Relaxed structures from a DFT study of As on O's site in ZnO (P63mc)

They can include metastable forms and reference structures, such as a clean host or a free molecule. Learned potentials proposed many of the starting structures, and made any amorphous part.

A periodic cell (AsO149Zn150, charge -1), relaxed in DD-r2SCAN (23.1% exact exchange):
300
Lattice="16.1289 0 0 -8.0644 13.968 0 0 0 15.5288" pbc="T T T"
Zn 6.542 1.885 0.008
Zn 9.677 1.87 0.003
Zn 12.811 1.884 0.008
Zn -1.678 4.724 0.008
Zn 4.903 4.724 0.008
Zn 8.081 4.666 0.003
Zn 11.272 4.666 0.003
Zn -3.233 7.446 0.003
Zn 6.457 7.446 0.003
Zn 9.677 7.43 0.003
Zn -4.813 10.153 0.008
Zn 8.037 10.153 0.008
Zn -0.245 2.004 0.099
Zn 3.47 2.004 0.099
Zn -6.452 12.754 0.099
O 6.485 1.871 1.981
O 9.677 1.87 1.974
O 12.868 1.871 1.98
O -1.638 4.682 1.98
O 1.612 4.667 1.963
O 4.862 4.682 1.98
O 8.072 4.661 1.974
O 11.281 4.661 1.974
O -3.233 7.446 1.974
O 6.457 7.446 1.974
O 9.677 7.44 1.974
O -0.004 7.456 1.962
O 3.229 7.456 1.962
O -4.829 10.209 1.98
O -1.61 10.237 1.962
O 1.612 10.243 1.969
O 4.834 10.237 1.962
O 8.054 10.209 1.98
O -3.217 13.032 1.963
O 0.006 13.037 1.962
O 3.218 13.037 1.962
O 6.442 13.032 1.963
O -0.089 1.913 2.083
O 3.313 1.913 2.083
O -6.452 12.935 2.083
Zn 1.612 0.931 2.411
Zn 4.886 0.913 2.608
Zn 8.08 0.922 2.594
Zn 11.273 0.922 2.594
Zn 14.468 0.913 2.608
Zn 6.458 3.729 2.59
Zn 9.677 3.726 2.596
Zn 12.895 3.729 2.59
Zn -0.008 3.775 2.608
Zn 3.233 3.775 2.608
Zn -1.614 6.537 2.594
Zn 1.612 6.528 2.566
Zn 4.838 6.537 2.594
Zn 8.065 6.518 2.596
Zn 11.289 6.518 2.596
Zn -3.21 9.303 2.594
Zn 0.002 9.313 2.582
Zn 3.223 9.313 2.582
Zn 6.435 9.303 2.594
Zn 9.677 9.304 2.59
Zn -4.8 12.074 2.608
Zn -1.605 12.101 2.565
Zn 1.612 12.103 2.582
Zn 4.829 12.101 2.565
Zn 8.024 12.074 2.608
O 1.612 0.931 4.467
O 1.612 6.538 4.54
O -1.597 12.096 4.54
O 4.821 12.096 4.54
O 4.866 0.922 4.577
O 8.074 0.926 4.562
O 11.279 0.926 4.562
O 14.487 0.922 4.577
O 6.461 3.731 4.559
O 9.677 3.724 4.566
O 12.892 3.731 4.559
O -0.007 3.754 4.577
O 3.231 3.754 4.577
O -1.614 6.53 4.562
O 4.839 6.53 4.562
O 8.063 6.519 4.566
O 11.29 6.519 4.566
O -3.217 9.306 4.562
O 0.002 9.314 4.555
O 3.223 9.314 4.555
O 6.441 9.306 4.562
O 9.677 9.3 4.559
O -4.817 12.086 4.577
O 1.612 12.103 4.555
O 8.042 12.086 4.577
Zn 0.009 1.857 5.094
Zn 3.215 1.857 5.094
Zn -6.452 13.049 5.094
Zn 6.467 1.87 5.172
Zn 9.677 1.863 5.186
Zn 12.887 1.87 5.172
Zn -1.628 4.666 5.172
Zn 1.612 4.679 5.161
Zn 4.852 4.666 5.172
Zn 8.068 4.658 5.185
Zn 11.286 4.658 5.185
Zn -3.227 7.449 5.186
Zn 6.451 7.449 5.186
Zn 9.677 7.445 5.185
Zn 0.002 7.454 5.176
Zn 3.222 7.454 5.176
Zn -4.838 10.226 5.172
Zn -1.608 10.244 5.176
Zn 1.612 10.243 5.174
Zn 4.833 10.244 5.176
Zn 8.062 10.226 5.172
Zn -3.207 13.025 5.161
Zn 0.002 13.032 5.176
Zn 3.223 13.032 5.176
Zn 6.431 13.025 5.161
O -0.006 1.866 7.087
O 3.231 1.866 7.087
O 6.469 1.872 7.137
O 12.884 1.872 7.137
O -1.631 4.667 7.137
O 1.612 4.677 7.123
O 4.855 4.667 7.137
O 0 7.453 7.146
O 3.224 7.453 7.146
O -4.838 10.223 7.137
O -1.61 10.243 7.146
O 1.612 10.243 7.145
O 4.835 10.243 7.146
O 8.063 10.223 7.137
O -6.452 13.03 7.087
O -3.208 13.026 7.123
O 0.002 13.035 7.146
O 3.223 13.035 7.146
O 6.432 13.026 7.123
O 9.677 1.863 7.153
O 8.068 4.659 7.152
O 11.285 4.659 7.152
O -3.227 7.449 7.153
O 6.451 7.449 7.153
O 9.677 7.445 7.152
Zn 1.612 0.931 7.679
Zn 4.845 0.929 7.699
Zn 14.509 0.929 7.699
Zn -0.002 3.732 7.699
Zn 3.226 3.732 7.699
Zn -4.834 12.101 7.699
Zn 8.058 12.101 7.699
Zn 8.064 0.928 7.768
Zn 11.289 0.928 7.768
Zn 6.453 3.726 7.767
Zn 9.677 3.724 7.771
Zn 12.9 3.726 7.767
Zn -1.611 6.521 7.768
Zn 1.612 6.522 7.772
Zn 4.835 6.521 7.768
Zn 8.063 6.519 7.771
Zn 11.29 6.519 7.771
Zn -3.223 9.313 7.768
Zn 0 9.313 7.767
Zn 3.224 9.313 7.767
Zn 6.448 9.313 7.768
Zn 9.677 9.309 7.767
Zn -1.61 12.104 7.772
Zn 1.612 12.105 7.767
Zn 4.835 12.104 7.772
O 1.612 0.931 9.654
O 4.866 0.915 9.662
O 8.067 0.928 9.734
O 11.287 0.928 9.734
O 14.487 0.915 9.662
O 6.45 3.724 9.733
O 9.677 3.727 9.738
O 12.904 3.724 9.733
O -0.001 3.758 9.662
O 3.225 3.758 9.662
O -1.613 6.522 9.734
O 1.612 6.521 9.737
O 4.837 6.522 9.734
O 8.065 6.518 9.738
O 11.288 6.518 9.738
O -3.223 9.311 9.734
O 0 9.312 9.736
O 3.225 9.312 9.736
O 6.447 9.311 9.734
O 9.677 9.314 9.733
O -4.811 12.09 9.662
O -1.612 12.105 9.737
O 1.612 12.105 9.736
O 4.836 12.105 9.737
O 8.035 12.09 9.662
Zn -0.03 1.88 10.205
Zn 3.255 1.88 10.205
Zn -6.452 13.003 10.205
Zn 6.443 1.856 10.346
Zn 12.911 1.856 10.346
Zn 1.612 4.644 10.342
Zn -1.604 4.652 10.346
Zn 4.828 4.652 10.346
Zn -4.838 10.254 10.346
Zn 8.062 10.254 10.346
Zn -3.237 13.043 10.342
Zn 6.461 13.043 10.342
Zn 9.677 1.862 10.351
Zn 8.06 4.654 10.356
Zn 11.293 4.654 10.356
Zn 0.001 7.449 10.357
Zn 3.223 7.449 10.357
Zn -3.226 7.45 10.351
Zn 6.45 7.45 10.351
Zn 9.677 7.454 10.356
Zn -1.614 10.245 10.357
Zn 1.612 10.243 10.355
Zn 4.838 10.245 10.357
Zn -0.003 13.036 10.357
Zn 3.227 13.036 10.357
O -0.069 1.902 12.141
O 3.293 1.902 12.141
O -6.452 12.958 12.141
O 6.453 1.862 12.31
O 9.677 1.863 12.317
O 12.9 1.862 12.31
O 1.612 4.636 12.312
O -1.615 4.658 12.31
O 4.839 4.658 12.31
O 8.064 4.656 12.323
O 11.289 4.656 12.323
O -3.227 7.45 12.317
O 0.006 7.449 12.324
O 3.219 7.449 12.324
O 6.451 7.45 12.317
O 9.677 7.449 12.323
O -4.838 10.241 12.31
O -1.611 10.249 12.324
O 1.612 10.243 12.322
O 4.836 10.249 12.324
O 8.062 10.241 12.31
O -3.244 13.047 12.312
O -0.005 13.032 12.324
O 3.229 13.032 12.324
O 6.469 13.047 12.312
Zn 1.612 0.931 12.589
Zn 8.058 0.931 12.93
Zn 11.295 0.931 12.93
Zn 4.803 0.952 12.942
Zn 14.551 0.952 12.942
Zn -0.001 3.684 12.942
Zn 3.226 3.684 12.942
Zn 6.443 3.72 12.932
Zn 9.677 3.722 12.935
Zn 12.91 3.72 12.932
Zn -1.611 6.514 12.93
Zn 1.612 6.492 12.941
Zn 4.835 6.514 12.93
Zn 8.061 6.52 12.935
Zn 11.292 6.52 12.935
Zn -3.229 9.317 12.93
Zn -0.001 9.312 12.94
Zn 3.226 9.312 12.94
Zn 6.454 9.317 12.93
Zn 9.677 9.321 12.932
Zn -4.875 12.126 12.942
Zn -1.636 12.119 12.941
Zn 1.612 12.106 12.94
Zn 4.861 12.119 12.941
Zn 8.1 12.126 12.942
As 1.612 0.931 14.876
O 4.984 0.946 14.903
O 8.106 0.92 14.897
O 11.248 0.92 14.897
O 14.37 0.946 14.903
O 6.481 3.742 14.909
O 9.677 3.726 14.907
O 12.873 3.742 14.909
O -0.087 3.844 14.903
O 3.311 3.844 14.903
O 1.612 6.512 14.911
O 8.065 6.518 14.907
O 11.288 6.518 14.907
O -1.625 6.56 14.897
O 4.849 6.56 14.897
O -3.196 9.281 14.897
O 0.004 9.315 14.909
O 3.221 9.315 14.909
O 6.42 9.281 14.897
O 9.677 9.278 14.909
O -4.779 11.972 14.903
O 8.004 11.972 14.903
O -1.619 12.109 14.911
O 1.612 12.101 14.909
O 4.844 12.109 14.911
Zn 1.612 4.613 15.504
Zn 0.006 7.448 15.514
Zn 3.219 7.448 15.514
Zn -1.612 10.25 15.514
Zn 1.612 10.243 15.524
Zn 4.837 10.25 15.514
Zn -0.006 13.033 15.514
Zn 3.23 13.033 15.514
Zn -3.264 13.059 15.504
Zn 6.489 13.059 15.504

A periodic cell (AsO149Zn150, charge +1, net moment 2 μB), relaxed in r2SCAN:
300
Lattice="16.1778 0 0 -8.0889 14.0103 0 0 0 15.6339" pbc="T T T"
Zn 3.26 1.885 0.032
Zn 6.475 1.874 0.003
Zn 9.686 1.875 0.009
Zn -3.253 7.484 0.009
Zn -0.004 7.48 0.01
Zn 3.24 7.48 0.006
Zn -4.858 10.266 0.003
Zn -1.617 10.275 0.003
Zn 1.615 10.274 0.004
Zn 4.847 10.264 0.006
Zn -6.475 13.045 0.032
Zn -3.229 13.071 0.001
Zn -0.001 13.074 0.003
Zn 3.226 13.074 0.01
Zn 12.881 1.898 0.07
Zn -1.676 4.706 0.07
Zn 1.653 4.701 0.059
Zn 6.461 13.029 0.059
O -0.002 1.868 1.962
O 3.235 1.868 1.994
O 6.47 1.871 1.974
O 9.7 1.871 1.981
O 12.926 1.875 2.028
O -1.634 4.679 2.028
O 1.621 4.677 2.019
O 4.854 4.673 1.967
O 8.083 4.672 1.971
O 11.313 4.675 1.972
O -3.243 7.475 1.981
O -0.003 7.475 1.982
O 3.234 7.474 1.979
O 6.466 7.473 1.973
O 9.701 7.474 1.971
O -4.858 10.271 1.974
O -1.62 10.273 1.977
O 1.617 10.273 1.979
O 4.85 10.272 1.979
O 8.085 10.269 1.967
O -6.473 13.074 1.994
O -3.233 13.073 1.972
O -0.001 13.076 1.977
O 3.23 13.075 1.982
O 6.465 13.067 2.019
Zn 1.609 0.938 2.61
Zn 4.863 0.927 2.602
Zn 8.084 0.933 2.608
Zn 11.302 0.925 2.623
Zn 14.559 0.938 2.611
Zn -0.005 3.732 2.611
Zn 3.249 3.743 2.613
Zn 6.47 3.739 2.605
Zn 9.697 3.74 2.607
Zn 12.915 3.75 2.633
Zn 4.853 6.539 2.607
Zn 8.084 6.539 2.601
Zn 11.315 6.542 2.607
Zn -1.623 6.56 2.623
Zn 1.616 6.556 2.621
Zn -3.238 9.343 2.608
Zn -0.002 9.345 2.61
Zn 3.233 9.34 2.612
Zn 6.469 9.338 2.607
Zn 9.702 9.337 2.605
Zn -4.844 12.135 2.602
Zn -1.616 12.14 2.607
Zn 1.612 12.139 2.61
Zn 4.836 12.133 2.621
Zn 8.088 12.125 2.612
O 1.619 0.932 4.593
O 4.867 0.925 4.573
O 8.089 0.932 4.582
O 11.313 0.927 4.594
O 14.561 0.934 4.597
O -0.001 3.733 4.597
O 3.245 3.744 4.58
O 6.469 3.737 4.58
O 9.702 3.737 4.583
O 12.928 3.743 4.6
O -1.619 6.55 4.594
O 1.616 6.549 4.592
O 4.851 6.539 4.582
O 8.086 6.538 4.577
O 11.32 6.539 4.583
O -3.235 9.339 4.582
O 0 9.341 4.585
O 3.234 9.339 4.587
O 6.468 9.339 4.582
O 9.704 9.339 4.58
O -4.84 12.133 4.573
O -1.614 12.139 4.581
O 1.616 12.139 4.585
O 4.842 12.136 4.592
O 8.085 12.128 4.58
Zn 0 1.866 5.214
Zn 3.258 1.874 5.172
Zn 6.476 1.87 5.208
Zn 9.699 1.872 5.214
Zn 12.927 1.871 5.193
Zn -1.629 4.68 5.193
Zn 1.628 4.679 5.19
Zn 4.86 4.675 5.218
Zn 8.085 4.673 5.208
Zn 11.31 4.677 5.222
Zn -3.244 7.474 5.214
Zn 0 7.479 5.222
Zn 3.239 7.474 5.217
Zn 6.47 7.471 5.208
Zn 9.701 7.472 5.208
Zn -4.854 10.267 5.208
Zn -1.618 10.273 5.21
Zn 1.617 10.273 5.213
Zn 4.852 10.268 5.217
Zn 8.086 10.263 5.218
Zn -6.466 13.051 5.172
Zn -3.229 13.071 5.208
Zn 0 13.075 5.21
Zn 3.228 13.071 5.222
Zn 6.467 13.061 5.19
O 3.281 1.886 7.146
O -6.465 13.025 7.146
O 0.011 1.86 7.221
O 6.482 1.871 7.183
O 9.705 1.872 7.19
O 12.922 1.878 7.173
O -1.637 4.68 7.173
O 1.638 4.681 7.171
O 4.856 4.673 7.194
O 8.087 4.672 7.184
O 11.318 4.672 7.197
O -3.241 7.469 7.19
O 0.001 7.47 7.198
O 3.238 7.472 7.194
O 6.47 7.471 7.185
O 9.703 7.47 7.185
O -4.852 10.26 7.183
O -1.615 10.271 7.187
O 1.617 10.273 7.19
O 4.853 10.27 7.194
O 8.087 10.268 7.193
O -3.232 13.073 7.184
O 0.002 13.073 7.187
O 3.237 13.074 7.198
O 6.471 13.051 7.171
Zn 1.692 0.889 7.666
Zn 14.518 0.908 7.723
Zn 0 3.783 7.724
Zn 4.874 0.929 7.807
Zn 8.092 0.93 7.809
Zn 11.314 0.932 7.814
Zn 3.242 3.736 7.814
Zn 6.474 3.737 7.813
Zn 9.7 3.739 7.816
Zn 12.933 3.74 7.817
Zn -1.623 6.546 7.814
Zn 1.622 6.543 7.82
Zn 4.857 6.539 7.816
Zn 8.086 6.538 7.811
Zn 11.318 6.541 7.816
Zn -3.231 9.337 7.809
Zn 0.001 9.341 7.817
Zn 3.233 9.34 7.814
Zn 6.47 9.334 7.816
Zn 9.706 9.335 7.812
Zn -4.84 12.125 7.807
Zn -1.613 12.138 7.812
Zn 1.616 12.139 7.817
Zn 4.85 12.133 7.82
Zn 8.091 12.134 7.814
O 1.728 0.869 9.639
O 14.534 0.921 9.718
O -0.003 3.761 9.719
O 4.879 0.924 9.785
O 8.097 0.928 9.785
O 11.324 0.931 9.793
O 3.22 3.727 9.8
O 6.466 3.739 9.791
O 9.705 3.739 9.794
O 12.947 3.732 9.801
O -1.617 6.537 9.793
O 1.615 6.531 9.802
O 4.852 6.534 9.795
O 8.085 6.539 9.788
O 11.319 6.536 9.794
O -3.228 9.334 9.785
O 0.004 9.336 9.795
O 3.235 9.339 9.793
O 6.473 9.341 9.795
O 9.701 9.341 9.791
O -4.833 12.123 9.785
O -1.608 12.135 9.791
O 1.622 12.139 9.795
O 4.856 12.145 9.801
O 8.088 12.158 9.8
Zn 0.073 1.823 9.943
Zn 3.258 1.852 10.397
Zn 6.487 1.871 10.405
Zn 9.705 1.872 10.408
Zn 12.939 1.864 10.413
Zn -1.617 4.672 10.413
Zn 1.608 4.667 10.422
Zn 4.848 4.666 10.417
Zn 8.085 4.674 10.415
Zn 11.322 4.67 10.42
Zn -3.241 7.469 10.408
Zn -0.002 7.473 10.419
Zn 3.237 7.472 10.41
Zn 6.47 7.471 10.416
Zn 9.7 7.471 10.415
Zn -4.849 10.256 10.405
Zn -1.616 10.269 10.414
Zn 1.619 10.272 10.417
Zn 4.853 10.27 10.41
Zn 8.088 10.279 10.417
Zn -6.448 13.063 10.396
Zn -3.224 13.068 10.41
Zn 0.004 13.075 10.414
Zn 3.233 13.075 10.419
Zn 6.467 13.084 10.421
As 0.001 1.866 12.337
O 3.345 1.864 12.386
O 6.503 1.884 12.384
O 9.671 1.885 12.386
O 12.828 1.875 12.398
O 1.608 4.706 12.417
O 4.836 4.669 12.397
O 8.077 4.68 12.393
O 11.31 4.677 12.399
O -1.682 4.763 12.399
O -3.27 7.492 12.386
O -0.003 7.478 12.404
O 3.245 7.479 12.391
O 6.466 7.474 12.394
O 9.691 7.475 12.393
O -4.852 10.236 12.384
O -1.617 10.269 12.395
O 1.62 10.271 12.397
O 4.851 10.26 12.39
O 8.08 10.287 12.397
O -6.414 12.981 12.386
O -3.221 13.066 12.397
O 0.004 13.076 12.395
O 3.227 13.073 12.404
O 6.434 13.065 12.416
Zn 4.952 0.915 13.035
Zn 8.088 0.927 13.03
Zn 11.225 0.921 13.041
Zn 3.228 3.734 13.031
Zn 6.465 3.747 13.018
Zn 9.69 3.749 13.022
Zn 12.921 3.747 13.035
Zn 4.857 6.537 13.022
Zn 8.08 6.542 13.025
Zn 11.304 6.544 13.022
Zn -1.658 6.629 13.041
Zn 1.636 6.595 13.037
Zn -3.231 9.342 13.03
Zn 3.234 9.34 13.027
Zn 6.473 9.335 13.022
Zn 9.692 9.338 13.018
Zn 0.003 9.351 13.029
Zn -4.788 12.064 13.035
Zn -1.599 12.13 13.025
Zn 1.609 12.132 13.029
Zn 4.811 12.096 13.037
Zn 8.085 12.148 13.03
Zn 1.96 0.735 13.109
Zn 14.225 0.813 13.208
Zn -0.065 4.083 13.208
O 1.64 0.92 15.026
O 4.853 0.932 15.006
O 8.082 0.929 15.004
O 11.308 0.934 15.015
O 3.225 3.736 15.007
O 6.464 3.735 14.996
O 9.696 3.736 15
O 12.933 3.74 15.015
O 1.616 6.546 15.009
O 4.847 6.541 15
O 8.082 6.541 15.002
O 11.318 6.545 15
O -1.628 6.551 15.015
O -3.236 9.346 15.004
O -0.001 9.341 15.005
O 3.23 9.342 15.002
O 6.465 9.342 15
O 9.703 9.344 14.996
O -4.853 12.142 15.006
O -1.616 12.14 15
O 1.615 12.141 15.005
O 4.845 12.138 15.009
O 8.082 12.149 15.007
O 14.496 0.91 15.122
O -0.012 3.801 15.123
Zn -0.015 1.876 15.609
Zn 4.856 4.676 15.626
Zn 8.08 4.674 15.63
Zn 11.302 4.682 15.631
Zn 6.466 7.474 15.632
Zn 9.697 7.476 15.63
Zn 8.084 10.266 15.626

A periodic cell (AsO149Zn150, net moment 1 μB), relaxed in r2SCAN:
300
Lattice="16.1778 0 0 -8.0889 14.0103 0 0 0 15.6339" pbc="T T T"
Zn 6.545 1.88 0.009
Zn 9.709 1.871 0.002
Zn 12.876 1.887 0.006
Zn 4.9 4.729 0.009
Zn 8.095 4.674 0.004
Zn 11.303 4.676 0.001
Zn -1.694 4.757 0.012
Zn -3.245 7.467 0.006
Zn 6.475 7.473 0.002
Zn 9.701 7.452 0.001
Zn -4.816 10.165 0.012
Zn 8.072 10.209 0.006
Zn -0.237 2.095 0.1
Zn -6.393 12.758 0.1
Zn 3.503 2.022 0.198
O 6.492 1.871 1.986
O 9.709 1.873 1.978
O 12.926 1.875 1.982
O -1.633 4.689 1.987
O 1.62 4.679 1.977
O 4.866 4.687 1.986
O 8.09 4.671 1.981
O 11.317 4.673 1.978
O -3.242 7.469 1.982
O -0.001 7.478 1.97
O 3.242 7.48 1.973
O 6.476 7.472 1.978
O 9.705 7.465 1.978
O -4.845 10.253 1.987
O -1.614 10.271 1.97
O 1.623 10.277 1.976
O 4.857 10.275 1.97
O 8.086 10.257 1.982
O -3.227 13.074 1.977
O 0.009 13.078 1.973
O 3.238 13.079 1.97
O 6.476 13.079 1.973
O -0.056 1.911 2.058
O 3.312 1.912 2.133
O -6.462 13.007 2.058
Zn 1.62 0.936 2.519
Zn 8.105 0.929 2.614
Zn 11.316 0.93 2.61
Zn 14.526 0.923 2.631
Zn 6.474 3.738 2.615
Zn 9.704 3.737 2.613
Zn 12.934 3.742 2.609
Zn -0.004 3.788 2.642
Zn 8.088 6.536 2.613
Zn 11.321 6.537 2.613
Zn -1.616 6.557 2.613
Zn 1.62 6.555 2.594
Zn 4.856 6.555 2.614
Zn -3.219 9.333 2.613
Zn 0.006 9.344 2.601
Zn 3.239 9.346 2.604
Zn 6.463 9.336 2.61
Zn 9.707 9.331 2.609
Zn -4.811 12.113 2.642
Zn -1.603 12.136 2.594
Zn 1.625 12.143 2.604
Zn 4.853 12.142 2.591
Zn 8.062 12.119 2.631
Zn 4.912 0.906 2.664
Zn 3.24 3.801 2.664
O 1.617 0.934 4.535
O 4.876 0.926 4.628
O 8.095 0.932 4.588
O 11.319 0.931 4.584
O 14.545 0.932 4.602
O 6.475 3.739 4.589
O 9.705 3.735 4.589
O 12.934 3.741 4.583
O -0.003 3.757 4.61
O 3.239 3.76 4.628
O -1.616 6.548 4.586
O 4.854 6.545 4.588
O 8.087 6.538 4.588
O 11.324 6.538 4.588
O 1.619 6.554 4.572
O -3.227 9.337 4.586
O 0.004 9.343 4.579
O 3.237 9.343 4.581
O 6.466 9.337 4.584
O 9.707 9.332 4.583
O -4.837 12.13 4.61
O -1.604 12.136 4.572
O 1.621 12.143 4.581
O 4.845 12.138 4.569
O 8.08 12.131 4.602
Zn 0.007 1.866 5.176
Zn 3.23 1.865 5.176
Zn 6.49 1.877 5.227
Zn 9.708 1.869 5.22
Zn 12.929 1.876 5.21
Zn -1.634 4.681 5.212
Zn 1.615 4.697 5.219
Zn 4.87 4.682 5.227
Zn 8.091 4.672 5.22
Zn 11.319 4.672 5.218
Zn -3.237 7.472 5.217
Zn 0.003 7.479 5.213
Zn 3.236 7.478 5.214
Zn 6.472 7.474 5.22
Zn 9.705 7.467 5.218
Zn -4.852 10.256 5.212
Zn -1.611 10.274 5.213
Zn 1.62 10.276 5.21
Zn 4.852 10.277 5.213
Zn 8.089 10.259 5.21
Zn -6.469 13.084 5.176
Zn -3.214 13.062 5.219
Zn 0.005 13.074 5.214
Zn 3.237 13.075 5.213
Zn 6.458 13.069 5.202
O -0.005 1.871 7.165
O 3.237 1.869 7.168
O 6.483 1.875 7.198
O 9.705 1.868 7.195
O 12.925 1.877 7.181
O -1.635 4.68 7.183
O 1.619 4.689 7.187
O 4.865 4.678 7.198
O 8.089 4.671 7.195
O 11.318 4.671 7.192
O -3.238 7.471 7.191
O 0.001 7.476 7.189
O 3.236 7.476 7.191
O 6.47 7.471 7.195
O 9.704 7.467 7.192
O -4.854 10.255 7.183
O -1.615 10.274 7.189
O 1.619 10.275 7.187
O 4.853 10.275 7.189
O 8.088 10.256 7.181
O -6.471 13.071 7.165
O -3.219 13.069 7.187
O 0.003 13.076 7.191
O 3.236 13.076 7.189
O 6.456 13.068 7.171
Zn 1.616 0.933 7.773
Zn 4.859 0.931 7.784
Zn 8.091 0.93 7.826
Zn 11.321 0.932 7.822
Zn 14.545 0.929 7.767
Zn 3.236 3.743 7.784
Zn 6.475 3.739 7.831
Zn 9.705 3.735 7.822
Zn 12.936 3.738 7.82
Zn -0.005 3.751 7.769
Zn -1.617 6.544 7.818
Zn 1.618 6.548 7.829
Zn 4.851 6.543 7.826
Zn 8.087 6.538 7.823
Zn 11.324 6.538 7.82
Zn -3.23 9.339 7.818
Zn 0.003 9.342 7.819
Zn 3.236 9.343 7.819
Zn 6.467 9.339 7.822
Zn 9.705 9.334 7.82
Zn -4.843 12.131 7.769
Zn -1.609 12.138 7.829
Zn 1.62 12.142 7.819
Zn 4.849 12.14 7.826
Zn 8.077 12.132 7.767
O 14.523 0.916 9.74
O -0.004 3.775 9.741
O -4.821 12.12 9.741
O 8.054 12.12 9.74
O 1.609 0.929 9.763
O 4.868 0.922 9.761
O 8.087 0.931 9.801
O 11.317 0.932 9.797
O 6.467 3.734 9.806
O 9.703 3.737 9.798
O 12.939 3.735 9.795
O 3.232 3.756 9.761
O -1.618 6.546 9.792
O 1.618 6.543 9.802
O 4.85 6.539 9.801
O 8.087 6.535 9.799
O 11.321 6.537 9.795
O -3.229 9.337 9.792
O 0.002 9.342 9.794
O 3.236 9.342 9.795
O 6.466 9.336 9.797
O 9.704 9.339 9.795
O -1.614 12.141 9.802
O 1.619 12.143 9.795
O 4.851 12.142 9.8
Zn -0.047 1.895 10.278
Zn 3.256 1.88 10.322
Zn -6.472 13.023 10.277
Zn 6.466 1.862 10.425
Zn 9.704 1.869 10.422
Zn 12.939 1.866 10.421
Zn -1.621 4.676 10.414
Zn 1.614 4.669 10.419
Zn 4.846 4.67 10.425
Zn 8.085 4.669 10.427
Zn 11.323 4.669 10.424
Zn -3.238 7.471 10.418
Zn -0.001 7.475 10.424
Zn 3.234 7.476 10.427
Zn 6.47 7.47 10.422
Zn 9.705 7.472 10.424
Zn -4.85 10.269 10.414
Zn -1.616 10.273 10.424
Zn 1.619 10.275 10.422
Zn 4.853 10.275 10.425
Zn 8.084 10.273 10.421
Zn -3.239 13.075 10.419
Zn 0.002 13.074 10.427
Zn 3.236 13.076 10.425
Zn 6.475 13.079 10.42
O -0.082 1.919 12.234
O -6.468 12.981 12.234
O 3.252 1.878 12.295
O 6.46 1.864 12.403
O 9.7 1.868 12.398
O 12.934 1.87 12.397
O -1.63 4.68 12.387
O 1.618 4.657 12.4
O 4.844 4.664 12.403
O 8.082 4.667 12.404
O 11.317 4.67 12.401
O -3.24 7.47 12.392
O 0.005 7.474 12.401
O 3.232 7.474 12.403
O 6.467 7.468 12.398
O 9.702 7.467 12.401
O -4.851 10.259 12.387
O -1.614 10.278 12.401
O 1.621 10.276 12.398
O 4.854 10.282 12.402
O 8.086 10.267 12.397
O -3.247 13.083 12.4
O -0.001 13.072 12.403
O 3.243 13.074 12.402
O 6.493 13.089 12.403
Zn 1.557 0.899 12.635
Zn 4.824 0.943 13.029
Zn 8.082 0.932 13.018
Zn 11.321 0.934 13.017
Zn 14.576 0.957 13.024
Zn -0.013 3.723 13.013
Zn 3.229 3.706 13.029
Zn 6.463 3.732 13.026
Zn 9.702 3.734 13.024
Zn 12.941 3.739 13.02
Zn -1.618 6.543 13.016
Zn 1.617 6.527 13.027
Zn 4.848 6.534 13.018
Zn 8.084 6.536 13.024
Zn 11.324 6.538 13.022
Zn -3.232 9.338 13.016
Zn 0.003 9.342 13.026
Zn 3.237 9.344 13.026
Zn 6.469 9.338 13.017
Zn 9.708 9.339 13.02
Zn -4.872 12.138 13.013
Zn -1.628 12.148 13.027
Zn 1.621 12.143 13.026
Zn 8.116 12.145 13.024
Zn 4.872 12.153 13.025
As 1.621 0.936 14.958
O 8.116 0.924 14.996
O 11.303 0.927 14.995
O 4.932 0.951 15.014
O 14.491 0.966 15.01
O 6.481 3.742 15.01
O 9.7 3.734 15.003
O 12.92 3.75 15.004
O 3.289 3.796 15.015
O -0.078 3.89 14.986
O 1.627 6.543 15.006
O 8.083 6.534 15.003
O 11.32 6.536 15.002
O -1.625 6.59 14.991
O 4.858 6.567 14.996
O -3.195 9.309 14.991
O 0.014 9.348 15.002
O 6.454 9.326 14.996
O 9.707 9.315 15.004
O 3.242 9.351 15.003
O -4.759 11.999 14.986
O -1.609 12.148 15.006
O 1.63 12.143 15.003
O 8.082 12.068 15.01
O 4.878 12.157 15.006
Zn 1.618 4.663 15.624
Zn 0.009 7.48 15.622
Zn 3.235 7.485 15.627
Zn -1.607 10.279 15.622
Zn 1.625 10.279 15.631
Zn 4.857 10.288 15.624
Zn -3.242 13.08 15.624
Zn 0.011 13.07 15.627
Zn 3.249 13.073 15.624
Zn 6.507 13.098 15.623
